Relaxed structures: P-4m2 InGaSb2(100) [zincblende (110)] on P63/mmc BN(0001)

2 cells of InGaSb2(100) on 10 of BN(0001), with [010] along [1-100]; the film is strained by −2.1% and −2.5% in the plane and +1.7% along its normal. The learned potential PET-MAD placed the film on the substrate, for up to three pairs of terminations. DFT then relaxed up to 6 Å on each side of the interface, with the rest of the substrate held and the rest of the film rigid, and the same atoms of each slab alone.

The interface (60 B, 10 Ga, 10 In, 60 N and 20 Sb atoms), relaxed in r2SCAN+rVV10:
160
Lattice="0 4.3341 0 -12.5114 0 0 0 0 56" pbc="T T F"
N -11.244 0.723 7.454
N -8.742 0.723 7.454
N -6.239 0.723 7.454
N -3.737 0.723 7.454
N -1.235 0.723 7.454
B -12.495 1.445 7.454
B -9.992 1.445 7.454
B -7.49 1.445 7.454
B -4.988 1.445 7.454
B -2.486 1.445 7.454
N -12.495 2.89 7.454
N -9.993 2.89 7.454
N -7.49 2.89 7.454
N -4.988 2.89 7.454
N -2.486 2.89 7.454
B -11.244 3.612 7.454
B -8.741 3.612 7.454
B -6.239 3.612 7.454
B -3.737 3.612 7.454
B -1.234 3.612 7.454
B -11.27 0.713 10.777
B -8.768 0.713 10.777
B -6.265 0.713 10.777
B -3.763 0.713 10.777
B -1.261 0.713 10.777
N -10.019 1.436 10.777
N -7.517 1.436 10.777
N -5.014 1.436 10.777
N -2.512 1.436 10.777
N -0.01 1.436 10.777
B -10.019 2.88 10.777
B -7.516 2.88 10.777
B -5.014 2.88 10.777
B -2.512 2.88 10.777
B -0.01 2.88 10.777
N -11.27 3.603 10.777
N -8.768 3.603 10.777
N -6.266 3.603 10.777
N -3.763 3.603 10.777
N -1.261 3.603 10.777
N -11.26 0.722 14.146
N -8.758 0.722 14.146
N -6.256 0.722 14.146
N -3.753 0.722 14.146
N -1.251 0.722 14.146
B -10.009 1.445 14.146
B -7.507 1.445 14.146
B -5.005 1.445 14.146
B -2.502 1.445 14.146
B 0 1.445 14.146
N -10.009 2.889 14.146
N -7.507 2.889 14.146
N -5.005 2.889 14.146
N -2.502 2.889 14.146
N 0 2.889 14.146
B -11.26 3.612 14.146
B -8.758 3.612 14.146
B -6.256 3.612 14.146
B -3.753 3.612 14.146
B -1.251 3.612 14.146
B -11.26 0.722 17.381
B -8.758 0.722 17.381
B -6.256 0.722 17.381
B -3.753 0.722 17.381
B -1.251 0.722 17.381
N -10.009 1.445 17.381
N -7.507 1.445 17.381
N -5.005 1.445 17.381
N -2.502 1.445 17.381
N 0 1.445 17.381
B -10.009 2.889 17.381
B -7.507 2.889 17.381
B -5.005 2.889 17.381
B -2.502 2.889 17.381
B 0 2.889 17.381
N -11.26 3.612 17.381
N -8.758 3.612 17.381
N -6.256 3.612 17.381
N -3.753 3.612 17.381
N -1.251 3.612 17.381
N -11.267 0.734 20.73
N -8.765 0.733 20.73
N -6.263 0.734 20.733
N -3.761 0.733 20.731
N -1.258 0.734 20.728
B -10.016 1.456 20.73
B -7.514 1.456 20.732
B -5.011 1.456 20.732
B -2.51 1.456 20.729
B -0.007 1.456 20.728
N -10.015 2.901 20.73
N -7.512 2.901 20.731
N -5.011 2.901 20.733
N -2.508 2.901 20.728
N -0.006 2.901 20.729
B -11.266 3.623 20.729
B -8.763 3.623 20.731
B -6.262 3.624 20.732
B -3.759 3.623 20.73
B -1.257 3.623 20.728
B -1.278 0.736 24.043
N -7.531 1.458 24.045
N -2.528 1.459 24.034
N -1.278 3.625 24.045
B -11.285 0.736 24.072
B -8.783 0.736 24.06
B -6.281 0.737 24.068
B -3.778 0.737 24.064
N -10.034 1.458 24.072
N -5.03 1.459 24.084
N -0.025 1.457 24.059
B -10.035 2.903 24.075
B -7.534 2.903 24.061
B -5.03 2.904 24.078
B -2.53 2.903 24.051
B -0.028 2.902 24.061
N -11.288 3.625 24.086
N -8.784 3.626 24.061
N -6.282 3.626 24.079
N -3.78 3.627 24.072
Sb -7.852 2.111 27.603
Sb -1.577 2.117 27.609
In -6.302 4.279 28.316
In -0.034 4.283 28.332
Ga -8.923 2.118 30.048
Ga -2.675 2.117 30.041
Sb -10.445 4.285 30.128
Sb -4.199 4.284 30.113
Sb -7.582 2.119 32.365
Sb -1.333 2.117 32.362
In -12.112 4.285 32.386
In -5.851 4.286 32.382
Ga -8.982 2.117 34.636
Ga -2.726 2.117 34.636
Sb -10.473 4.284 34.638
Sb -4.217 4.284 34.638
Sb -7.566 2.119 36.895
Sb -1.311 2.119 36.895
In -12.102 4.284 36.897
In -5.847 4.284 36.897
Ga -8.982 2.117 39.155
Ga -2.726 2.117 39.155
Sb -10.473 4.284 39.156
Sb -4.217 4.284 39.156
Sb -7.566 2.119 41.414
Sb -1.311 2.119 41.414
In -12.102 4.284 41.416
In -5.847 4.284 41.416
Ga -8.982 2.117 43.673
Ga -2.726 2.117 43.673
Sb -10.473 4.284 43.675
Sb -4.217 4.284 43.675
Sb -7.516 2.115 45.867
Sb -1.26 2.115 45.867
In -12.013 4.283 46.05
In -5.757 4.283 46.05
Ga -9.429 2.113 47.649
Ga -3.173 2.113 47.649
Sb -10.627 4.279 48.536
Sb -4.371 4.279 48.536

The strained slab of P-4m2 InGaSb2(100) [zincblende (110)] alone (10 Ga, 10 In and 20 Sb atoms), relaxed in r2SCAN+rVV10:
40
Lattice="0 4.3341 0 -12.5114 0 0 0 0 34.56" pbc="T T F"
Sb -7.839 2.115 6.823
Sb -1.586 2.115 6.822
In -6.328 4.283 7.582
In -0.073 4.283 7.582
Ga -8.944 2.117 9.257
Ga -2.688 2.116 9.257
Sb -10.454 4.284 9.337
Sb -4.197 4.284 9.338
Sb -7.589 2.122 11.575
Sb -1.333 2.122 11.575
In -12.113 4.289 11.59
In -5.857 4.288 11.59
Ga -8.991 2.118 13.837
Ga -2.736 2.118 13.837
Sb -10.482 4.286 13.838
Sb -4.226 4.286 13.838
Sb -7.576 2.12 16.096
Sb -1.32 2.12 16.096
In -12.111 4.285 16.098
In -5.856 4.285 16.098
Ga -8.991 2.118 18.356
Ga -2.736 2.118 18.356
Sb -10.482 4.286 18.357
Sb -4.226 4.286 18.357
Sb -7.576 2.12 20.615
Sb -1.32 2.12 20.615
In -12.111 4.285 20.617
In -5.856 4.285 20.617
Ga -8.991 2.118 22.874
Ga -2.736 2.118 22.874
Sb -10.482 4.286 22.876
Sb -4.226 4.286 22.876
Sb -7.525 2.116 25.068
Sb -1.269 2.116 25.068
In -12.022 4.284 25.251
In -5.766 4.284 25.251
Ga -9.438 2.114 26.85
Ga -3.182 2.114 26.85
Sb -10.636 4.281 27.737
Sb -4.38 4.281 27.737

The interface (60 B, 10 Ga, 10 In, 60 N and 20 Sb atoms), relaxed in r2SCAN+rVV10:
160
Lattice="0 4.3341 0 -12.5114 0 0 0 0 56" pbc="T T F"
N -11.244 0.723 7.45
N -8.742 0.723 7.45
N -6.239 0.723 7.45
N -3.737 0.723 7.45
N -1.235 0.723 7.45
B -12.495 1.445 7.45
B -9.992 1.445 7.45
B -7.49 1.445 7.45
B -4.988 1.445 7.45
B -2.486 1.445 7.45
N -12.495 2.89 7.45
N -9.993 2.89 7.45
N -7.49 2.89 7.45
N -4.988 2.89 7.45
N -2.486 2.89 7.45
B -11.244 3.612 7.45
B -8.741 3.612 7.45
B -6.239 3.612 7.45
B -3.737 3.612 7.45
B -1.234 3.612 7.45
B -11.27 0.713 10.773
B -8.768 0.713 10.773
B -6.265 0.713 10.773
B -3.763 0.713 10.773
B -1.261 0.713 10.773
N -10.019 1.436 10.773
N -7.517 1.436 10.773
N -5.014 1.436 10.773
N -2.512 1.436 10.773
N -0.01 1.436 10.773
B -10.019 2.88 10.773
B -7.516 2.88 10.773
B -5.014 2.88 10.773
B -2.512 2.88 10.773
B -0.01 2.88 10.773
N -11.27 3.603 10.773
N -8.768 3.603 10.773
N -6.266 3.603 10.773
N -3.763 3.603 10.773
N -1.261 3.603 10.773
N -11.26 0.722 14.142
N -8.758 0.722 14.142
N -6.256 0.722 14.142
N -3.753 0.722 14.142
N -1.251 0.722 14.142
B -10.009 1.445 14.142
B -7.507 1.445 14.142
B -5.005 1.445 14.142
B -2.502 1.445 14.142
B 0 1.445 14.142
N -10.009 2.889 14.142
N -7.507 2.889 14.142
N -5.005 2.889 14.142
N -2.502 2.889 14.142
N 0 2.889 14.142
B -11.26 3.612 14.142
B -8.758 3.612 14.142
B -6.256 3.612 14.142
B -3.753 3.612 14.142
B -1.251 3.612 14.142
B -11.26 0.722 17.377
B -8.758 0.722 17.377
B -6.256 0.722 17.377
B -3.753 0.722 17.377
B -1.251 0.722 17.377
N -10.009 1.445 17.377
N -7.507 1.445 17.377
N -5.005 1.445 17.377
N -2.502 1.445 17.377
N 0 1.445 17.377
B -10.009 2.889 17.377
B -7.507 2.889 17.377
B -5.005 2.889 17.377
B -2.502 2.889 17.377
B 0 2.889 17.377
N -11.26 3.612 17.377
N -8.758 3.612 17.377
N -6.256 3.612 17.377
N -3.753 3.612 17.377
N -1.251 3.612 17.377
N -11.251 0.729 20.724
N -8.749 0.728 20.726
N -6.247 0.729 20.726
N -3.743 0.728 20.727
N -1.242 0.73 20.724
B -12.502 1.452 20.724
B -10 1.452 20.724
B -7.498 1.451 20.725
B -4.995 1.45 20.726
B -2.493 1.452 20.725
N -12.502 2.897 20.724
N -10 2.896 20.726
N -7.497 2.895 20.725
N -4.995 2.895 20.727
N -2.493 2.897 20.726
B -11.251 3.619 20.724
B -8.748 3.618 20.726
B -6.246 3.618 20.726
B -3.744 3.618 20.726
B -1.242 3.62 20.725
N -12.499 1.453 24.031
N -7.494 1.455 24.05
B -12.499 2.898 24.046
B -11.248 0.732 24.053
B -8.744 0.733 24.067
B -6.244 0.732 24.056
B -3.741 0.732 24.074
B -1.239 0.732 24.052
N -9.996 1.455 24.076
N -4.992 1.454 24.065
N -2.49 1.454 24.075
B -9.996 2.9 24.07
B -7.494 2.899 24.061
B -4.992 2.899 24.065
B -2.489 2.899 24.072
N -11.247 3.621 24.06
N -8.745 3.622 24.076
N -6.243 3.622 24.052
N -3.741 3.621 24.083
N -1.238 3.621 24.052
Sb -6.267 2.312 27.598
Sb -0.017 2.328 27.597
Ga -5.066 0.145 28.5
Ga -11.326 0.161 28.499
In -7.682 2.324 30.06
In -1.426 2.323 30.063
Sb -9.424 0.158 30.311
Sb -3.167 0.156 30.314
Sb -12.39 2.324 32.434
Sb -6.135 2.325 32.433
Ga -10.885 0.157 32.536
Ga -4.63 0.158 32.537
Sb -9.44 0.157 34.749
Sb -3.184 0.157 34.749
In -7.72 2.323 34.751
In -1.464 2.323 34.751
Ga -10.856 0.155 37.009
Ga -4.6 0.155 37.009
Sb -12.346 2.323 37.01
Sb -6.09 2.323 37.01
Sb -9.44 0.157 39.268
Sb -3.184 0.157 39.268
In -7.72 2.323 39.27
In -1.464 2.323 39.27
Ga -10.856 0.155 41.527
Ga -4.6 0.155 41.527
Sb -12.346 2.323 41.528
Sb -6.09 2.323 41.528
Sb -9.44 0.157 43.786
Sb -3.184 0.157 43.786
In -7.72 2.323 43.788
In -1.464 2.323 43.788
Sb -12.303 2.321 46.034
Sb -6.048 2.321 46.034
Ga -10.793 0.154 46.106
Ga -4.537 0.154 46.106
In -8.179 2.32 47.789
In -1.923 2.32 47.789
Sb -9.692 0.152 48.544
Sb -3.436 0.152 48.544

The strained slab of P-4m2 InGaSb2(100) [zincblende (110)] alone (10 Ga, 10 In and 20 Sb atoms), relaxed in r2SCAN+rVV10:
40
Lattice="0 4.3341 0 -12.5114 0 0 0 0 34.56" pbc="T T F"
Sb -6.268 2.322 6.799
Sb -0.012 2.322 6.799
Ga -11.334 0.155 7.715
Ga -5.078 0.155 7.716
In -7.686 2.324 9.262
In -1.43 2.324 9.262
Sb -9.425 0.157 9.52
Sb -3.169 0.157 9.52
Sb -12.393 2.325 11.637
Sb -6.138 2.325 11.637
Ga -10.889 0.158 11.74
Ga -4.634 0.158 11.74
Sb -9.445 0.16 13.951
Sb -3.19 0.16 13.951
In -7.726 2.325 13.953
In -1.47 2.325 13.953
Ga -10.861 0.158 16.211
Ga -4.605 0.158 16.211
Sb -12.352 2.325 16.212
Sb -6.096 2.325 16.212
Sb -9.445 0.16 18.47
Sb -3.19 0.16 18.47
In -7.726 2.325 18.471
In -1.47 2.325 18.471
Ga -10.861 0.158 20.729
Ga -4.605 0.158 20.729
Sb -12.352 2.325 20.73
Sb -6.096 2.325 20.73
Sb -9.445 0.16 22.988
Sb -3.19 0.16 22.988
In -7.726 2.325 22.99
In -1.47 2.325 22.99
Sb -12.309 2.323 25.235
Sb -6.053 2.323 25.235
Ga -10.798 0.156 25.308
Ga -4.543 0.156 25.308
In -8.184 2.322 26.991
In -1.929 2.322 26.991
Sb -9.698 0.154 27.746
Sb -3.442 0.154 27.746
